Relaxed crystal structures

CoSi35C36 (P3m1), relaxed in r2SCAN:
{"group": "P3m1", "cell": {"a": 9.236, "c": 10.089}, "sites": [["Co", "1a", 0, 0, 0], ["Si", "1a", 0, 0, 0.4963], ["Si", "1b", "1/3", "2/3", 0.4954], ["Si", "1b", "1/3", "2/3", 0.9957], ["Si", "1c", "2/3", "1/3", 0.4956], ["Si", "1c", "2/3", "1/3", 0.9958], ["Si", "3d", 0.1114, 0.8886, 0.2456], ["Si", "3d", 0.1115, 0.8885, 0.7476], ["Si", "3d", 0.4445, 0.5555, 0.2456], ["Si", "3d", 0.4444, 0.5556, 0.7455], ["Si", "3d", 0.7778, 0.2222, 0.2457], ["Si", "3d", 0.7777, 0.2223, 0.7455], ["Si", "6e", 0.3334, 0.0001, 0.4961], ["Si", "6e", 0.3339, 0.0009, 0.9949], ["C", "1a", 0, 0, 0.3073], ["C", "1a", 0, 0, 0.8081], ["C", "1b", "1/3", "2/3", 0.3076], ["C", "1b", "1/3", "2/3", 0.8077], ["C", "1c", "2/3", "1/3", 0.3078], ["C", "1c", "2/3", "1/3", 0.8077], ["C", "3d", 0.111, 0.889, 0.5585], ["C", "3d", 0.1146, 0.8854, 0.0582], ["C", "3d", 0.4444, 0.5556, 0.5576], ["C", "3d", 0.4445, 0.5555, 0.0578], ["C", "3d", 0.7776, 0.2224, 0.0578], ["C", "3d", 0.7777, 0.2223, 0.5577], ["C", "6e", 0.3335, 0.0002, 0.308], ["C", "6e", 0.334, 0.0002, 0.8075]]}

CrSi35C36 (P3m1), relaxed in r2SCAN:
{"group": "P3m1", "cell": {"a": 9.241, "c": 10.103}, "sites": [["Cr", "1a", 0, 0, 0], ["Si", "1a", 0, 0, 0.4963], ["Si", "1b", "1/3", "2/3", 0.4958], ["Si", "1b", "1/3", "2/3", 0.9959], ["Si", "1c", "2/3", "1/3", 0.4959], ["Si", "1c", "2/3", "1/3", 0.9959], ["Si", "3d", 0.1112, 0.8888, 0.7461], ["Si", "3d", 0.1118, 0.8882, 0.2469], ["Si", "3d", 0.4444, 0.5556, 0.7458], ["Si", "3d", 0.4445, 0.5555, 0.2459], ["Si", "3d", 0.7778, 0.2222, 0.246], ["Si", "3d", 0.7777, 0.2223, 0.7458], ["Si", "6e", 0.3336, 0.0001, 0.4962], ["Si", "6e", 0.3344, 0.0004, 0.9954], ["C", "1a", 0, 0, 0.3071], ["C", "1a", 0, 0, 0.8043], ["C", "1b", "1/3", "2/3", 0.3077], ["C", "1b", "1/3", "2/3", 0.808], ["C", "1c", "2/3", "1/3", 0.308], ["C", "1c", "2/3", "1/3", 0.808], ["C", "3d", 0.1113, 0.8887, 0.5577], ["C", "3d", 0.1154, 0.8846, 0.0604], ["C", "3d", 0.4444, 0.5556, 0.558], ["C", "3d", 0.4445, 0.5555, 0.0579], ["C", "3d", 0.7777, 0.2223, 0.058], ["C", "3d", 0.7777, 0.2223, 0.5581], ["C", "6e", 0.3339, 0.0003, 0.3084], ["C", "6e", 0.3336, 0, 0.8077]]}

MoSi35C36 (P3m1), relaxed in r2SCAN:
{"group": "P3m1", "cell": {"a": 9.263, "c": 10.117}, "sites": [["Mo", "1a", 0, 0, 0], ["Si", "1a", 0, 0, 0.4912], ["Si", "1b", "1/3", "2/3", 0.492], ["Si", "1b", "1/3", "2/3", 0.9922], ["Si", "1c", "2/3", "1/3", 0.4922], ["Si", "1c", "2/3", "1/3", 0.9921], ["Si", "3d", 0.1112, 0.8888, 0.7404], ["Si", "3d", 0.1134, 0.8866, 0.2443], ["Si", "3d", 0.4443, 0.5557, 0.7419], ["Si", "3d", 0.4446, 0.5554, 0.2421], ["Si", "3d", 0.7777, 0.2223, 0.2422], ["Si", "3d", 0.7777, 0.2223, 0.7421], ["Si", "6e", 0.0003, 0.3363, 0.9914], ["Si", "6e", 0.3341, 0.0003, 0.4923], ["C", "1a", 0, 0, 0.3], ["C", "1a", 0, 0, 0.7943], ["C", "1b", "1/3", "2/3", 0.3038], ["C", "1b", "1/3", "2/3", 0.8043], ["C", "1c", "2/3", "1/3", 0.3041], ["C", "1c", "2/3", "1/3", 0.8043], ["C", "3d", 0.1116, 0.8884, 0.5522], ["C", "3d", 0.1205, 0.8795, 0.0592], ["C", "3d", 0.4445, 0.5555, 0.0542], ["C", "3d", 0.4443, 0.5557, 0.5543], ["C", "3d", 0.7779, 0.2221, 0.054], ["C", "3d", 0.7777, 0.2223, 0.5545], ["C", "6e", 0.0001, 0.3335, 0.8037], ["C", "6e", 0.3348, 0.0008, 0.3052]]}

MnSi35C36 (P3m1), relaxed in r2SCAN:
{"group": "P3m1", "cell": {"a": 9.245, "c": 10.094}, "sites": [["Mn", "1a", 0, 0, 0], ["Si", "1a", 0, 0, 0.4957], ["Si", "1b", "1/3", "2/3", 0.4953], ["Si", "1b", "1/3", "2/3", 0.9958], ["Si", "1c", "2/3", "1/3", 0.4957], ["Si", "1c", "2/3", "1/3", 0.9959], ["Si", "3d", 0.1119, 0.8881, 0.246], ["Si", "3d", 0.1117, 0.8883, 0.7465], ["Si", "3d", 0.4445, 0.5555, 0.2454], ["Si", "3d", 0.4444, 0.5556, 0.7455], ["Si", "3d", 0.7778, 0.2222, 0.2457], ["Si", "3d", 0.7777, 0.2223, 0.7456], ["Si", "6e", 0.3336, 0.0001, 0.4959], ["Si", "6e", 0.3343, 0.0005, 0.9952], ["C", "1a", 0, 0, 0.3063], ["C", "1a", 0, 0, 0.805], ["C", "1b", "1/3", "2/3", 0.3074], ["C", "1b", "1/3", "2/3", 0.8076], ["C", "1c", "2/3", "1/3", 0.3078], ["C", "1c", "2/3", "1/3", 0.8078], ["C", "3d", 0.1111, 0.8889, 0.5577], ["C", "3d", 0.1169, 0.8831, 0.0595], ["C", "3d", 0.4444, 0.5556, 0.5576], ["C", "3d", 0.4446, 0.5554, 0.0576], ["C", "3d", 0.7777, 0.2223, 0.0577], ["C", "3d", 0.7777, 0.2223, 0.5578], ["C", "6e", 0.3338, 0.0003, 0.3081], ["C", "6e", 0.3339, 0.0001, 0.8074]]}

NiSi35C36 (P3m1), relaxed in r2SCAN:
{"group": "P3m1", "cell": {"a": 9.228, "c": 10.118}, "sites": [["Ni", "1a", 0, 0, 0], ["Si", "1a", 0, 0, 0.497], ["Si", "1b", "1/3", "2/3", 0.498], ["Si", "1b", "1/3", "2/3", 0.9984], ["Si", "1c", "2/3", "1/3", 0.498], ["Si", "1c", "2/3", "1/3", 0.9982], ["Si", "3d", 0.111, 0.889, 0.2484], ["Si", "3d", 0.1113, 0.8887, 0.7469], ["Si", "3d", 0.4444, 0.5556, 0.2481], ["Si", "3d", 0.4445, 0.5555, 0.7479], ["Si", "3d", 0.7778, 0.2222, 0.2483], ["Si", "3d", 0.7778, 0.2222, 0.7479], ["Si", "6e", 0.3334, 0.0013, 0.9991], ["Si", "6e", 0.3336, 0.0001, 0.4979], ["C", "1a", 0, 0, 0.1939], ["C", "1a", 0, 0, 0.6852], ["C", "1b", "1/3", "2/3", 0.1859], ["C", "1b", "1/3", "2/3", 0.6859], ["C", "1c", "2/3", "1/3", 0.1859], ["C", "1c", "2/3", "1/3", 0.6858], ["C", "3d", 0.1116, 0.8884, 0.4365], ["C", "3d", 0.1147, 0.8853, 0.9325], ["C", "3d", 0.4444, 0.5556, 0.4357], ["C", "3d", 0.4444, 0.5556, 0.9358], ["C", "3d", 0.7777, 0.2223, 0.4358], ["C", "3d", 0.7776, 0.2224, 0.9358], ["C", "6e", 0.3335, 0.0001, 0.1862], ["C", "6e", 0.3339, 0.0004, 0.6854]]}

CuSi35C36 (P3m1), relaxed in r2SCAN:
{"group": "P3m1", "cell": {"a": 9.239, "c": 10.113}, "sites": [["Cu", "1a", 0, 0, 0], ["Si", "1a", 0, 0, 0.4988], ["Si", "1b", "1/3", "2/3", 0.4994], ["Si", "1b", "1/3", "2/3", 0.9994], ["Si", "1c", "2/3", "1/3", 0.4994], ["Si", "1c", "2/3", "1/3", 0.9993], ["Si", "3d", 0.1117, 0.8883, 0.2495], ["Si", "3d", 0.1116, 0.8884, 0.7485], ["Si", "3d", 0.4444, 0.5556, 0.2494], ["Si", "3d", 0.4445, 0.5555, 0.7493], ["Si", "3d", 0.7777, 0.2223, 0.2495], ["Si", "3d", 0.7778, 0.2222, 0.7492], ["Si", "6e", 0.3338, 0.0002, 0.4992], ["Si", "6e", 0.3339, 0.001, 0.0002], ["C", "1a", 0, 0, 0.1983], ["C", "1a", 0, 0, 0.6875], ["C", "1b", "1/3", "2/3", 0.1872], ["C", "1b", "1/3", "2/3", 0.6873], ["C", "1c", "2/3", "1/3", 0.1872], ["C", "1c", "2/3", "1/3", 0.6872], ["C", "3d", 0.1115, 0.8885, 0.438], ["C", "3d", 0.1181, 0.8819, 0.9334], ["C", "3d", 0.4444, 0.5556, 0.4371], ["C", "3d", 0.4445, 0.5555, 0.9372], ["C", "3d", 0.7777, 0.2223, 0.4371], ["C", "3d", 0.7776, 0.2224, 0.9372], ["C", "6e", 0.3337, 0.0001, 0.1875], ["C", "6e", 0.334, 0.0005, 0.6866]]}

FeSi35C36 (P3m1), relaxed in r2SCAN:
{"group": "P3m1", "cell": {"a": 9.234, "c": 10.122}, "sites": [["Fe", "1a", 0, 0, 0], ["Si", "1a", 0, 0, 0.498], ["Si", "1b", "1/3", "2/3", 0.4989], ["Si", "1b", "1/3", "2/3", 0.9991], ["Si", "1c", "2/3", "1/3", 0.4988], ["Si", "1c", "2/3", "1/3", 0.999], ["Si", "3d", 0.1111, 0.8889, 0.2499], ["Si", "3d", 0.1116, 0.8884, 0.7473], ["Si", "3d", 0.4444, 0.5556, 0.249], ["Si", "3d", 0.4445, 0.5555, 0.7488], ["Si", "3d", 0.7778, 0.2222, 0.249], ["Si", "3d", 0.7777, 0.2223, 0.7487], ["Si", "6e", 0.3337, 0.0001, 0.4988], ["Si", "6e", 0.3338, 0.0008, 0.9997], ["C", "1a", 0, 0, 0.1957], ["C", "1a", 0, 0, 0.6863], ["C", "1b", "1/3", "2/3", 0.1867], ["C", "1b", "1/3", "2/3", 0.6868], ["C", "1c", "2/3", "1/3", 0.1867], ["C", "1c", "2/3", "1/3", 0.6866], ["C", "3d", 0.1117, 0.8883, 0.4378], ["C", "3d", 0.1159, 0.8841, 0.9326], ["C", "3d", 0.4444, 0.5556, 0.4366], ["C", "3d", 0.4444, 0.5556, 0.9367], ["C", "3d", 0.7777, 0.2223, 0.4365], ["C", "3d", 0.7776, 0.2224, 0.9366], ["C", "6e", 0, 0.3333, 0.187], ["C", "6e", 0.3341, 0.0005, 0.6861]]}

WSi35C36 (P3m1), relaxed in r2SCAN:
{"group": "P3m1", "cell": {"a": 9.264, "c": 10.118}, "sites": [["W", "1a", 0, 0, 0], ["Si", "1a", 0, 0, 0.4908], ["Si", "1b", "1/3", "2/3", 0.4916], ["Si", "1b", "1/3", "2/3", 0.9919], ["Si", "1c", "2/3", "1/3", 0.4919], ["Si", "1c", "2/3", "1/3", 0.9917], ["Si", "3d", 0.1112, 0.8888, 0.74], ["Si", "3d", 0.1135, 0.8865, 0.2441], ["Si", "3d", 0.4443, 0.5557, 0.7416], ["Si", "3d", 0.4446, 0.5554, 0.2418], ["Si", "3d", 0.7777, 0.2223, 0.2418], ["Si", "3d", 0.7778, 0.2222, 0.7418], ["Si", "6e", 0.0004, 0.3366, 0.991], ["Si", "6e", 0.3341, 0.0003, 0.492], ["C", "1a", 0, 0, 0.2997], ["C", "1a", 0, 0, 0.7948], ["C", "1b", "1/3", "2/3", 0.3035], ["C", "1b", "1/3", "2/3", 0.804], ["C", "1c", "2/3", "1/3", 0.3037], ["C", "1c", "2/3", "1/3", 0.8039], ["C", "3d", 0.1116, 0.8884, 0.5518], ["C", "3d", 0.1204, 0.8796, 0.0589], ["C", "3d", 0.4444, 0.5556, 0.054], ["C", "3d", 0.4443, 0.5557, 0.554], ["C", "3d", 0.7779, 0.2221, 0.0536], ["C", "3d", 0.7777, 0.2223, 0.5542], ["C", "6e", 0.0002, 0.3336, 0.8034], ["C", "6e", 0.3348, 0.0008, 0.3049]]}
